Relaxed structures from a DFT study of interstitial O in amorphous In-Ga-Zn oxide (In:Ga:Zn = 1:3:6)

They can include metastable forms and reference structures, such as a clean host or a free molecule. Learned potentials proposed many of the starting structures, and made any amorphous part.

A periodic cell (Ga21In7O85Zn42), relaxed in r2SCAN:
155
Lattice="12.4841 0 0 0 12.4841 0 0 0 12.4841" pbc="T T T"
O 6.892 2.959 0.095
Zn 1.25 4.965 0.11
Ga 3.571 7.491 0.052
O 0.452 10.844 0.339
Zn 11.339 3.802 0.566
Zn 6.215 4.686 0.593
O 9.681 2.755 0.834
Zn 2.257 11.452 0.8
O 2.471 6.185 1.026
O 1.57 0.809 1.131
O 8.087 0.231 1.224
O 11.198 0.464 1.185
In 10.773 6.984 1.29
O 4.677 1.362 1.394
O 9.186 5.605 1.393
O 0.239 8.15 1.426
O 6.21 10.181 1.452
Zn 6.584 1.728 1.603
Zn 3.783 3.108 1.606
O 4.518 7.57 1.636
O 0.499 3.984 1.711
Ga 9.623 1.185 1.821
O 5.189 4.497 2.212
O 10.199 8.857 2.186
Ga 0.223 0.34 2.302
Zn 1.16 6.684 2.389
Ga 5.662 8.72 2.413
Zn 3.867 5.896 2.466
Zn 7.258 11.411 2.498
O 2.778 11.265 2.646
Zn 8.864 4.25 2.682
Zn 4.078 0.115 2.806
O 7.215 7.863 2.829
O 7.617 2.623 2.971
In 12.13 9.184 3.128
Ga 1.148 3.258 3.231
O 11.83 6.544 3.192
Ga 8.798 8.686 3.272
O 5.988 0.013 3.351
O 2.985 3.177 3.415
O 12.145 11.335 3.357
O 9.736 0.782 3.643
O 0.311 1.659 3.593
O 10.495 3.753 3.673
Zn 6.236 3.867 3.798
O 2.62 6.574 3.836
O 8.537 10.552 3.765
O 4.928 9.167 4.01
Zn 1.747 11.128 4.198
O 7.785 4.921 4.348
Ga 11.521 5.125 4.264
Zn 11.079 2.087 4.412
Zn 7.234 6.705 4.412
O 1.461 9.155 4.375
Zn 10.456 11.478 4.407
Zn 8.192 1.665 4.542
Zn 3.22 8.426 4.455
O 0.732 4.432 4.691
O 3.884 0.73 4.845
O 8.908 7.665 4.765
Ga 3.679 2.583 5.045
O 7.63 10.572 4.951
O 11.327 8.982 5.059
Ga 5.563 12.438 5.121
O 5.393 3.171 5.385
Ga 1.872 5.821 5.37
Ga 10.416 7.561 5.738
In 5.925 9.213 5.846
O 7.073 0.717 5.891
O 10.695 5.671 5.874
O 1.361 11.665 5.917
Zn 8.858 4.755 5.982
O 8.704 2.812 6.139
Zn 0.543 8.873 6.108
O 11.353 1.654 6.242
O 6.472 7.142 6.153
O 0.685 6.88 6.309
O 5.106 11.114 6.316
O 10.242 11.352 6.317
O 2.424 2.452 6.403
O 3.293 5.251 6.379
O 3.97 8.248 6.353
Zn 2.558 0.421 6.625
Zn 6.721 2.522 6.701
Zn 4.729 6.451 6.845
Zn 12.155 11.93 6.819
In 8.156 11.623 6.94
Zn 0.496 2.37 6.959
Ga 9.916 2.049 7.342
O 7.395 9.608 7.36
Zn 12.08 5.771 7.457
O 9.944 7.938 7.472
Zn 2.665 4.005 7.686
Zn 10.336 9.8 7.679
O 12.309 9.923 7.655
O 8.423 5.385 7.833
In 7.894 7.469 7.776
O 0.69 4.09 7.891
Zn 3.287 8.914 7.93
O 3.877 0.523 8.047
O 0.603 0.696 8.07
Ga 4.991 11.54 8.139
O 9.119 0.635 8.159
O 6.754 2.763 8.565
O 5.473 6.075 8.626
O 6.726 11.902 8.63
O 10.492 3.17 8.671
Zn 5.75 4.265 8.825
O 1.799 8.137 8.785
O 4.309 10.087 9.017
Ga 9.5 4.664 9.115
O 3.8 3.491 9.193
O 11.161 5.668 9.243
Ga 0.556 9.427 9.255
O 9.463 10.451 9.342
Zn 7.409 10.107 9.431
Ga 3.742 1.639 9.506
Zn 6.96 1.129 9.6
Zn 10.043 12.368 9.635
Ga 0.941 0.088 9.744
O 7.433 8.155 9.696
In 12.356 3.914 9.812
O 1.553 10.839 9.902
Zn 2.132 6.946 10.212
In 5.798 7.142 10.446
O 11.73 0.004 10.548
O 2.22 1.201 10.508
O 5.188 1.193 10.514
O 1.456 5.191 10.559
O 11.94 8.717 10.575
Zn 3.217 10.062 10.671
Zn 11.344 6.788 10.821
Zn 3.328 4.448 10.867
O 9.009 4.353 10.872
Zn 9.903 9.29 10.908
O 8.517 1.077 10.954
O 3.909 6.312 11.059
O 6.972 10.979 11.289
O 12.305 2.901 11.549
O 2.293 8.501 11.604
O 4.924 8.716 11.591
Ga 8.541 2.817 11.8
O 9.791 7.569 11.79
O 6.704 5.978 11.87
Zn 8.583 6.046 12.048
O 9.848 10.98 12.028
Ga 8.311 11.992 11.991
Zn 4.442 0.703 12.126
Zn 1.449 2.088 12.19
Zn 0.547 9.015 12.248
Ga 5.564 10.286 12.236
O 3.929 11.274 12.158
Ga 11.505 11.792 12.243
O 2.913 3.416 12.427
O 11.809 5.691 12.401

A periodic cell (Ga21In7O85Zn42), relaxed in HSE06:
155
Lattice="12.4841 0 0 0 12.4841 0 0 0 12.4841" pbc="T T T"
Ga 3.58 7.495 0.047
O 6.9 2.969 0.084
Zn 1.243 4.977 0.124
O 0.449 10.845 0.332
Zn 11.341 3.798 0.559
Zn 6.216 4.688 0.589
O 9.685 2.74 0.818
Zn 2.251 11.448 0.812
O 2.465 6.203 1.028
O 1.553 0.802 1.117
O 8.088 0.232 1.218
O 11.193 0.452 1.191
In 10.776 6.981 1.298
O 4.688 1.36 1.39
O 9.195 5.608 1.401
O 0.229 8.167 1.439
O 6.209 10.168 1.446
Zn 6.595 1.741 1.587
Zn 3.786 3.098 1.601
O 4.511 7.586 1.635
O 0.502 3.953 1.698
Ga 9.623 1.183 1.812
O 5.18 4.502 2.206
O 10.195 8.843 2.194
Ga 0.219 0.339 2.297
Zn 1.176 6.728 2.404
Ga 5.661 8.719 2.417
Zn 3.866 5.909 2.453
Zn 7.249 11.411 2.483
Zn 8.864 4.27 2.708
O 2.768 11.291 2.655
Zn 4.083 0.124 2.815
O 7.211 7.863 2.831
O 7.608 2.636 2.97
In 12.114 9.188 3.131
Ga 1.151 3.249 3.222
O 11.838 6.539 3.18
Ga 8.788 8.688 3.267
O 2.982 3.154 3.412
O 12.141 11.33 3.352
O 5.985 12.48 3.356
O 9.736 0.795 3.634
O 0.311 1.656 3.58
O 10.5 3.765 3.678
Zn 6.23 3.871 3.799
O 2.633 6.577 3.844
O 8.516 10.547 3.77
O 4.944 9.153 4.021
Zn 1.729 11.109 4.2
Ga 11.533 5.129 4.257
Zn 11.088 2.095 4.405
O 7.771 4.931 4.358
Zn 7.233 6.719 4.427
O 1.458 9.143 4.366
Zn 10.445 11.498 4.4
Zn 8.196 1.676 4.536
Zn 3.228 8.427 4.473
O 0.744 4.438 4.669
O 8.908 7.668 4.752
O 3.905 0.732 4.859
O 7.64 10.576 4.934
Ga 3.682 2.581 5.042
O 11.333 8.954 5.053
Ga 5.579 12.431 5.121
O 5.389 3.169 5.383
Ga 1.885 5.811 5.365
Ga 10.402 7.554 5.73
O 7.087 0.707 5.883
O 10.702 5.675 5.862
In 5.933 9.224 5.854
O 1.38 11.663 5.923
Zn 8.86 4.754 5.986
O 8.7 2.813 6.141
Zn 0.537 8.832 6.099
O 11.348 1.686 6.235
O 6.478 7.166 6.17
O 0.702 6.853 6.315
O 5.12 11.118 6.322
O 10.247 11.342 6.31
O 2.424 2.446 6.394
O 3.3 5.253 6.381
O 3.982 8.262 6.368
Zn 2.595 0.418 6.594
Zn 6.724 2.51 6.696
Zn 12.178 11.888 6.832
Zn 4.728 6.468 6.865
In 8.167 11.63 6.939
Zn 0.498 2.341 6.982
Ga 9.919 2.055 7.339
O 7.414 9.628 7.347
Zn 12.078 5.742 7.445
O 9.93 7.936 7.457
Zn 2.658 3.997 7.673
Zn 10.337 9.792 7.677
O 12.311 9.894 7.654
O 8.434 5.403 7.834
In 7.897 7.479 7.774
O 0.687 4.073 7.904
Zn 3.3 8.94 7.941
O 3.877 0.52 8.053
O 9.143 0.627 8.142
O 0.568 0.678 8.084
Ga 5.003 11.552 8.141
O 6.729 2.759 8.556
O 5.454 6.063 8.643
O 6.734 11.91 8.627
O 10.484 3.181 8.664
Zn 5.707 4.246 8.837
O 1.819 8.146 8.789
O 4.313 10.114 9.026
Ga 9.498 4.668 9.115
O 3.775 3.481 9.198
O 11.159 5.666 9.245
Ga 0.562 9.415 9.255
O 9.473 10.442 9.347
Zn 7.419 10.109 9.422
Ga 3.727 1.632 9.509
Zn 6.939 1.137 9.607
Zn 10.044 12.361 9.632
O 7.403 8.153 9.669
Ga 0.93 0.083 9.75
In 12.351 3.932 9.813
O 1.539 10.836 9.899
Zn 2.148 6.957 10.22
In 5.801 7.129 10.447
O 2.211 1.191 10.505
O 5.169 1.201 10.52
O 11.726 0.006 10.559
O 1.44 5.21 10.563
O 11.953 8.708 10.577
Zn 3.209 10.077 10.671
Zn 11.339 6.784 10.828
O 9.001 4.354 10.866
Zn 3.297 4.451 10.865
Zn 9.923 9.298 10.925
O 8.504 1.079 10.955
O 3.912 6.309 11.067
O 6.973 10.976 11.296
O 12.303 2.914 11.53
O 2.303 8.508 11.611
O 4.935 8.702 11.585
Ga 8.546 2.819 11.794
O 9.796 7.572 11.798
O 6.707 5.993 11.879
O 9.846 10.991 12.03
Ga 8.308 11.995 11.986
Zn 4.435 0.683 12.129
Zn 8.587 6.049 12.061
Zn 1.441 2.096 12.186
Ga 5.569 10.268 12.231
O 3.935 11.259 12.166
Ga 11.504 11.794 12.247
Zn 0.556 9.016 12.254
O 2.905 3.421 12.429
O 11.804 5.698 12.415

A periodic cell (Ga21In7O85Zn42, charge -1, net moment 1 μB), relaxed in r2SCAN:
155
Lattice="12.4841 0 0 0 12.4841 0 0 0 12.4841" pbc="T T T"
Zn 1.253 4.909 0.038
Ga 3.582 7.468 0.042
O 6.883 2.895 0.113
O 0.471 10.805 0.329
Zn 11.229 3.979 0.636
Zn 6.213 4.619 0.58
O 9.703 2.678 0.8
Zn 2.258 11.44 0.829
O 2.51 6.133 0.974
O 1.546 0.794 1.122
O 8.067 0.228 1.219
O 11.189 0.382 1.214
O 9.469 5.387 1.28
In 10.848 7 1.254
O 4.625 1.394 1.375
O 0.356 8.112 1.457
O 6.163 10.221 1.504
Zn 3.76 3.135 1.595
O 4.538 7.555 1.621
Zn 6.565 1.67 1.681
Ga 9.619 1.136 1.809
O 0.478 4.205 1.817
O 5.181 4.496 2.205
O 10.295 8.781 2.166
Ga 0.219 0.313 2.316
Zn 1.129 6.483 2.33
Ga 5.71 8.684 2.395
Zn 3.87 5.905 2.458
Zn 7.284 11.386 2.622
Zn 8.87 4.25 2.702
O 7.309 7.862 2.728
O 2.785 11.295 2.68
Zn 4.073 0.164 2.822
O 7.603 2.687 2.986
Ga 1.138 3.295 3.247
O 11.831 6.579 3.229
Ga 8.842 8.787 3.227
In 12.194 9.109 3.163
O 6.019 0.166 3.258
O 2.975 3.169 3.416
O 12.184 11.303 3.374
O 0.296 1.691 3.544
O 8.798 10.615 3.476
O 9.728 0.832 3.642
O 10.498 3.784 3.696
Zn 6.246 3.93 3.805
O 2.601 6.53 3.828
O 4.967 9.001 4.017
Zn 1.715 11.123 4.217
O 7.808 5.006 4.316
Ga 11.523 5.151 4.284
Zn 10.393 11.432 4.328
Zn 11.074 2.1 4.392
Zn 7.257 6.804 4.398
O 1.5 9.159 4.448
Zn 8.188 1.702 4.544
Zn 3.228 8.373 4.454
O 0.719 4.426 4.739
O 3.986 0.743 4.85
O 8.88 7.818 4.778
Ga 3.721 2.595 5.037
O 7.129 10.823 5.018
O 11.368 8.965 5.085
Ga 5.688 12.32 5.061
O 5.389 3.286 5.405
Ga 1.879 5.811 5.386
Ga 10.379 7.598 5.746
O 7.046 0.802 5.904
O 10.67 5.71 5.875
In 5.895 9.234 5.889
O 1.337 11.763 5.912
Zn 8.847 4.781 5.972
O 8.708 2.848 6.148
O 11.345 1.663 6.213
O 6.482 7.144 6.159
Zn 0.551 8.837 6.158
O 0.698 6.854 6.341
O 4.933 11.123 6.33
O 10.198 11.331 6.276
O 2.45 2.437 6.388
O 3.293 5.259 6.415
O 3.965 8.229 6.38
Zn 2.706 0.388 6.495
Zn 6.706 2.565 6.704
Zn 12.11 11.943 6.793
Zn 0.526 2.297 6.945
Zn 4.751 6.442 6.854
In 8.118 11.627 6.884
Ga 9.921 2.039 7.329
Zn 12.067 5.735 7.447
O 7.405 9.59 7.392
O 9.934 7.949 7.494
Zn 2.643 3.989 7.688
Zn 10.31 9.824 7.676
O 12.293 9.938 7.659
O 8.423 5.38 7.841
In 7.883 7.464 7.8
O 0.669 4.04 7.878
Zn 3.288 8.923 7.944
O 3.816 0.509 8.079
O 9.11 0.622 8.131
O 0.404 0.704 8.126
Ga 4.955 11.548 8.151
O 6.758 2.771 8.578
O 5.529 6.09 8.639
O 6.701 11.901 8.599
O 10.484 3.135 8.691
Zn 5.75 4.271 8.833
O 1.781 8.16 8.779
O 4.306 10.085 9.046
Ga 9.487 4.628 9.115
O 3.81 3.487 9.184
O 11.149 5.64 9.235
Ga 0.542 9.449 9.261
Zn 7.407 10.116 9.425
O 9.461 10.46 9.359
Ga 3.7 1.641 9.514
Zn 6.945 1.116 9.583
Zn 10.024 12.389 9.638
Ga 0.882 0.087 9.746
O 7.466 8.155 9.734
In 12.354 3.889 9.809
O 1.541 10.858 9.906
Zn 2.152 6.945 10.183
O 5.158 1.168 10.496
O 2.141 1.252 10.471
O 1.492 5.18 10.468
In 5.844 7.133 10.489
O 11.694 0.009 10.606
O 11.936 8.737 10.585
Zn 3.205 10.072 10.682
Zn 11.349 6.816 10.762
O 8.503 1.032 10.935
O 8.984 4.303 10.867
Zn 3.336 4.445 10.856
Zn 9.866 9.271 10.906
O 3.942 6.301 11.037
O 6.951 10.966 11.293
O 2.313 8.482 11.578
O 4.946 8.703 11.616
O 12.331 3.059 11.654
Ga 8.534 2.758 11.811
O 9.786 7.541 11.776
O 6.745 5.975 11.94
Zn 8.633 5.982 12.046
Ga 8.297 11.962 12.013
Zn 4.471 0.696 12.134
O 9.822 10.928 12.061
Zn 1.412 2.058 12.184
O 3.919 11.271 12.167
O 11.904 5.79 12.34
Zn 0.572 8.969 12.263
Ga 5.557 10.281 12.272
Ga 11.487 11.722 12.27
O 2.871 3.413 12.414

A periodic cell (Ga21In7O85Zn42, charge -1, net moment 1 μB), relaxed in HSE06:
155
Lattice="12.4841 0 0 0 12.4841 0 0 0 12.4841" pbc="T T T"
Ga 3.592 7.497 0.047
O 6.893 2.912 0.112
Zn 1.257 4.961 0.117
O 0.456 10.832 0.334
Zn 11.336 3.792 0.557
Zn 6.231 4.636 0.589
O 9.698 2.714 0.801
Zn 2.253 11.45 0.836
O 2.49 6.186 1.019
O 1.537 0.796 1.121
O 8.08 0.247 1.209
O 11.187 0.428 1.205
In 10.807 6.931 1.294
O 4.641 1.384 1.371
O 9.238 5.546 1.367
O 0.298 8.158 1.446
O 6.155 10.229 1.491
Zn 3.777 3.123 1.591
O 4.513 7.603 1.641
Zn 6.573 1.686 1.667
O 0.51 3.937 1.696
Ga 9.614 1.167 1.808
O 5.181 4.509 2.206
O 10.257 8.735 2.169
Ga 0.211 0.328 2.309
Zn 1.209 6.712 2.403
Ga 5.676 8.732 2.425
Zn 3.89 5.927 2.455
Zn 7.293 11.397 2.581
Zn 8.866 4.273 2.72
O 2.78 11.312 2.679
Zn 4.089 0.158 2.827
O 7.252 7.896 2.777
O 7.599 2.691 2.986
In 12.124 9.175 3.121
Ga 1.158 3.241 3.227
O 11.878 6.512 3.17
Ga 8.811 8.786 3.229
O 6.027 0.148 3.268
O 2.99 3.137 3.412
O 12.154 11.319 3.359
O 8.764 10.609 3.495
O 9.729 0.849 3.633
O 0.315 1.652 3.585
O 10.508 3.78 3.682
Zn 6.241 3.925 3.812
O 2.646 6.56 3.852
O 4.947 9.082 4.042
Zn 1.7 11.107 4.203
Ga 11.546 5.132 4.268
Zn 10.351 11.456 4.331
Zn 11.087 2.099 4.396
O 7.784 4.998 4.357
Zn 7.254 6.796 4.409
O 1.469 9.143 4.387
Zn 8.191 1.714 4.543
Zn 3.226 8.414 4.49
O 0.752 4.426 4.678
O 8.88 7.795 4.762
O 4 0.725 4.859
Ga 3.726 2.57 5.032
O 11.361 8.933 5.048
O 7.169 10.815 5.033
Ga 5.704 12.32 5.064
O 5.385 3.26 5.403
Ga 1.895 5.796 5.372
Ga 10.372 7.581 5.723
O 10.689 5.703 5.849
O 7.067 0.787 5.902
In 5.907 9.242 5.901
O 1.366 11.721 5.918
Zn 8.852 4.779 5.989
Zn 0.536 8.81 6.109
O 11.347 1.69 6.222
O 8.708 2.847 6.152
O 6.482 7.173 6.176
O 0.713 6.833 6.324
O 4.984 11.128 6.343
O 10.209 11.327 6.282
O 2.452 2.421 6.377
O 3.303 5.255 6.401
O 3.972 8.25 6.396
Zn 2.718 0.374 6.496
Zn 6.71 2.549 6.702
Zn 12.145 11.904 6.803
Zn 4.744 6.46 6.867
In 8.133 11.636 6.9
Zn 0.53 2.284 6.965
Ga 9.923 2.049 7.332
Zn 12.071 5.73 7.437
O 7.432 9.609 7.385
O 9.935 7.94 7.464
O 12.299 9.897 7.645
Zn 2.656 3.974 7.659
Zn 10.314 9.81 7.67
O 8.437 5.406 7.846
In 7.899 7.482 7.789
O 0.684 4.042 7.882
Zn 3.3 8.945 7.963
O 3.832 0.508 8.081
O 9.134 0.62 8.126
O 0.433 0.681 8.123
Ga 4.979 11.558 8.157
O 6.733 2.769 8.571
O 6.719 11.908 8.611
O 10.479 3.164 8.672
O 5.464 6.065 8.655
O 1.804 8.153 8.788
Zn 5.704 4.248 8.853
Ga 9.491 4.648 9.121
O 4.311 10.111 9.056
O 3.77 3.476 9.196
O 11.159 5.646 9.239
Ga 0.544 9.423 9.248
Zn 7.426 10.109 9.427
O 9.479 10.44 9.366
Ga 3.7 1.63 9.518
Zn 6.938 1.129 9.595
Zn 10.03 12.371 9.632
O 7.419 8.143 9.697
Ga 0.889 0.083 9.756
In 12.357 3.908 9.792
O 1.521 10.842 9.894
Zn 2.145 6.963 10.216
O 2.173 1.201 10.496
O 5.157 1.187 10.506
O 1.439 5.212 10.537
In 5.814 7.125 10.465
O 11.957 8.7 10.581
O 11.698 12.475 10.591
Zn 3.19 10.097 10.68
Zn 11.348 6.773 10.813
O 8.501 1.051 10.943
O 8.979 4.324 10.864
Zn 3.292 4.461 10.852
Zn 9.912 9.278 10.931
O 3.914 6.314 11.059
O 6.964 10.966 11.303
O 12.305 2.92 11.525
O 2.316 8.509 11.604
O 4.958 8.694 11.613
Ga 8.533 2.785 11.805
O 9.799 7.539 11.776
O 6.705 5.961 11.888
Ga 8.301 11.979 12.006
Zn 4.455 0.682 12.129
Zn 8.589 6.027 12.056
O 9.83 10.956 12.06
Zn 1.431 2.088 12.193
O 3.925 11.261 12.167
Zn 0.565 9.004 12.256
Ga 5.563 10.272 12.259
Ga 11.488 11.761 12.269
O 2.887 3.433 12.416
O 11.832 5.688 12.399

A periodic cell (Ga21In7O85Zn42, charge -2), relaxed in r2SCAN:
155
Lattice="12.4841 0 0 0 12.4841 0 0 0 12.4841" pbc="T T T"
Ga 3.647 7.536 0.047
O 6.958 2.957 0.088
Zn 1.259 4.974 0.145
O 0.443 10.831 0.404
Zn 6.188 4.652 0.537
Zn 11.376 3.709 0.55
O 9.696 2.726 0.834
Zn 2.292 11.491 0.753
O 2.469 6.228 1.022
O 1.61 0.845 1.102
O 11.305 0.55 1.168
O 8.145 0.222 1.31
In 10.767 6.797 1.345
O 9.1 5.519 1.448
O 0.2 8.114 1.382
O 4.753 1.308 1.456
Zn 6.664 1.662 1.53
O 6.073 10.312 1.531
Zn 3.805 2.995 1.588
O 0.5 3.961 1.727
O 4.521 7.576 1.673
Ga 9.687 1.135 1.809
O 10.098 8.808 1.891
O 5.185 4.469 2.176
Ga 0.301 0.353 2.298
Zn 3.861 5.859 2.419
Zn 1.179 6.754 2.403
Ga 5.626 8.796 2.404
O 2.749 11.318 2.636
Zn 7.348 11.362 2.594
Zn 8.814 4.13 2.701
O 7.198 7.972 2.805
Zn 4.221 12.447 2.793
In 12.106 9.315 2.938
O 7.553 2.559 3.015
Ga 1.197 3.241 3.228
O 11.834 6.496 3.197
Ga 8.818 8.799 3.216
O 12.151 11.379 3.34
O 3.027 3.151 3.434
O 6.016 12.332 3.533
O 9.768 0.804 3.642
O 0.385 1.641 3.623
O 10.496 3.698 3.636
O 8.687 10.552 3.673
Zn 6.188 3.804 3.798
O 2.621 6.561 3.815
O 4.877 9.23 4.011
Ga 11.524 5.048 4.24
O 1.446 9.152 4.249
Zn 1.758 11.143 4.192
O 7.72 4.894 4.333
Zn 7.277 6.706 4.263
Zn 11.117 2.039 4.384
Zn 3.191 8.411 4.408
Zn 10.317 11.4 4.351
Zn 8.168 1.547 4.543
O 9.053 7.509 4.496
O 0.747 4.408 4.684
O 3.86 0.679 4.943
O 11.313 9.027 4.866
Ga 3.672 2.532 5.078
Ga 1.84 5.834 5.345
Ga 5.524 12.427 5.269
O 5.408 3.076 5.415
Ga 10.514 7.525 5.542
O 10.695 5.623 5.83
In 5.812 9.175 5.846
Zn 8.827 4.747 5.935
O 1.386 11.587 5.935
O 7.133 0.571 5.971
O 6.468 7.106 6.038
Zn 0.524 8.937 5.977
O 8.673 2.802 6.094
O 11.375 1.733 6.234
O 0.613 6.913 6.216
O 3.272 5.247 6.317
O 3.935 8.181 6.323
O 10.29 11.41 6.288
O 5.067 11.068 6.426
O 2.429 2.435 6.45
Zn 2.544 0.378 6.701
Zn 6.768 2.438 6.741
Zn 12.139 11.955 6.734
Zn 4.759 6.384 6.811
O 7.609 9.634 6.755
Zn 0.502 2.412 6.986
In 8.254 11.62 7.226
Ga 9.927 2.121 7.308
O 10.032 7.926 7.281
Zn 12.025 5.828 7.441
In 7.981 7.526 7.519
Zn 10.399 9.786 7.587
O 12.348 9.851 7.595
Zn 2.627 4.065 7.666
O 8.428 5.419 7.78
O 0.665 4.161 7.884
Zn 3.258 8.834 7.918
O 0.626 0.668 7.998
O 3.878 0.455 8.143
O 9.112 0.796 8.195
Ga 4.995 11.46 8.255
O 6.714 2.672 8.599
O 10.521 3.262 8.611
O 5.355 5.961 8.609
Zn 5.67 4.155 8.84
O 1.793 8.036 8.752
O 6.709 11.744 8.859
O 4.253 9.987 9.027
O 9.354 10.687 8.964
Ga 9.488 4.712 9.088
O 3.694 3.521 9.167
O 11.127 5.739 9.248
Ga 0.561 9.35 9.213
O 7.247 8.158 9.323
Ga 3.643 1.67 9.521
Ga 0.9 0.045 9.683
Zn 7.707 9.975 9.706
Zn 9.975 12.467 9.702
Zn 6.792 1.076 9.81
In 12.339 3.998 9.829
O 1.519 10.801 9.855
Zn 2.112 6.964 10.277
O 2.094 1.235 10.43
In 5.785 7.136 10.356
O 11.723 0.004 10.523
O 5.06 1.584 10.606
O 1.46 5.197 10.591
O 12.073 8.613 10.576
Zn 3.212 10.08 10.695
O 9.028 4.311 10.842
Zn 11.284 6.873 10.838
Zn 3.333 4.455 10.879
O 8.568 1.021 10.964
O 3.924 6.323 11.076
O 12.294 2.87 11.5
O 2.339 8.511 11.624
O 5.025 8.722 11.604
O 7.673 9.984 11.673
Ga 8.591 2.755 11.772
O 6.684 5.927 11.773
O 6.342 12.059 11.788
O 9.739 7.431 11.913
Zn 4.683 0.556 12.139
Zn 1.468 2.089 12.137
Zn 8.553 5.892 12.086
O 9.889 11.103 12.128
O 3.851 11.227 12.135
Ga 8.168 11.913 12.05
Zn 0.563 9.024 12.215
Ga 5.771 10.316 12.192
Ga 11.555 11.838 12.236
O 11.785 5.616 12.377
Zn 9.377 9.231 12.354
O 2.882 3.462 12.463

A periodic cell (Ga21In7O85Zn42, charge -2), relaxed in HSE06:
155
Lattice="12.4841 0 0 0 12.4841 0 0 0 12.4841" pbc="T T T"
Ga 3.656 7.547 0.04
O 6.967 2.963 0.081
Zn 1.257 4.981 0.152
O 0.447 10.842 0.381
Zn 11.376 3.712 0.544
Zn 6.192 4.651 0.536
O 9.706 2.707 0.815
Zn 2.29 11.495 0.766
O 2.464 6.244 1.019
O 1.593 0.846 1.093
O 11.296 0.527 1.174
O 8.145 0.224 1.305
In 10.771 6.799 1.342
O 9.123 5.51 1.443
O 0.199 8.135 1.399
O 4.76 1.316 1.457
Zn 6.672 1.673 1.524
O 6.093 10.285 1.527
Zn 3.804 2.997 1.583
O 0.5 3.944 1.722
O 4.508 7.594 1.671
Ga 9.687 1.131 1.8
O 10.098 8.79 1.891
O 5.177 4.477 2.171
Ga 0.298 0.34 2.29
Zn 3.859 5.874 2.402
Zn 1.191 6.78 2.409
Ga 5.628 8.79 2.411
O 2.733 11.355 2.65
Zn 7.344 11.364 2.587
Zn 8.818 4.15 2.726
O 7.193 7.958 2.802
Zn 4.208 12.48 2.812
O 7.548 2.572 3.015
In 12.093 9.3 2.959
Ga 1.194 3.227 3.219
O 11.84 6.488 3.178
Ga 8.808 8.789 3.199
O 12.149 11.36 3.332
O 3.019 3.132 3.431
O 6.009 12.312 3.535
O 9.765 0.814 3.633
O 0.378 1.632 3.607
O 10.499 3.71 3.648
O 8.693 10.54 3.647
Zn 6.186 3.811 3.798
O 2.632 6.557 3.822
O 4.893 9.208 4.025
Ga 11.536 5.056 4.233
Zn 1.737 11.118 4.196
O 7.711 4.907 4.338
Zn 7.271 6.721 4.289
O 1.448 9.134 4.252
Zn 10.3 11.411 4.341
Zn 11.123 2.042 4.378
Zn 3.2 8.402 4.426
Zn 8.173 1.562 4.54
O 9.046 7.515 4.486
O 0.754 4.408 4.665
O 3.88 0.686 4.946
O 11.322 8.99 4.874
Ga 3.674 2.531 5.075
Ga 1.857 5.813 5.339
Ga 5.535 12.421 5.268
O 5.401 3.08 5.411
Ga 10.481 7.522 5.55
O 10.702 5.633 5.82
Zn 8.828 4.747 5.938
In 5.811 9.183 5.86
O 1.41 11.573 5.947
O 7.14 0.565 5.963
Zn 0.523 8.881 5.982
O 8.667 2.806 6.098
O 6.468 7.124 6.057
O 11.366 1.765 6.228
O 0.643 6.879 6.229
O 3.282 5.241 6.324
O 3.948 8.193 6.345
O 10.295 11.403 6.279
O 2.425 2.429 6.438
O 5.071 11.074 6.429
Zn 2.558 0.379 6.689
Zn 6.765 2.429 6.736
Zn 12.162 11.902 6.745
Zn 4.754 6.396 6.839
O 7.599 9.649 6.759
Zn 0.499 2.388 7.003
In 8.261 11.625 7.227
Ga 9.927 2.128 7.305
O 9.998 7.93 7.276
Zn 12.033 5.794 7.428
In 7.966 7.53 7.533
Zn 10.391 9.783 7.579
O 12.342 9.827 7.595
Zn 2.625 4.048 7.658
O 8.44 5.433 7.781
O 0.666 4.14 7.899
Zn 3.27 8.871 7.93
O 0.607 0.651 8
O 3.88 0.463 8.145
O 9.128 0.793 8.18
Ga 5.001 11.477 8.253
O 6.696 2.671 8.59
O 10.516 3.272 8.603
O 5.363 5.959 8.628
O 1.811 8.055 8.753
O 6.713 11.756 8.848
Zn 5.647 4.146 8.856
O 4.257 10.022 9.04
O 9.349 10.69 8.955
Ga 9.491 4.714 9.086
O 3.684 3.515 9.174
O 11.128 5.735 9.247
Ga 0.565 9.347 9.213
O 7.223 8.163 9.316
Ga 3.638 1.666 9.528
Ga 0.889 0.047 9.685
Zn 7.699 9.979 9.694
Zn 9.969 12.466 9.702
Zn 6.787 1.083 9.804
In 12.34 4.017 9.831
O 1.507 10.806 9.845
Zn 2.119 6.985 10.282
O 2.087 1.232 10.422
In 5.793 7.129 10.368
O 11.718 0.011 10.527
O 5.052 1.568 10.607
O 1.448 5.221 10.588
O 12.098 8.6 10.578
Zn 3.201 10.105 10.697
O 9.021 4.306 10.832
Zn 11.284 6.875 10.838
Zn 3.305 4.469 10.874
O 8.557 1.02 10.962
O 3.928 6.329 11.079
O 12.298 2.892 11.486
O 2.35 8.523 11.627
O 5.04 8.713 11.604
O 7.677 9.99 11.661
Ga 8.596 2.753 11.768
O 6.692 5.936 11.782
O 6.342 12.043 11.796
O 9.743 7.432 11.912
Ga 8.164 11.913 12.048
Zn 4.69 0.541 12.146
Zn 1.465 2.094 12.13
Zn 8.563 5.888 12.087
O 9.885 11.106 12.12
O 3.852 11.219 12.149
Zn 0.573 9.027 12.224
Ga 5.777 10.304 12.197
Ga 11.551 11.836 12.233
O 11.785 5.626 12.385
Zn 9.37 9.232 12.351
O 2.875 3.47 12.46
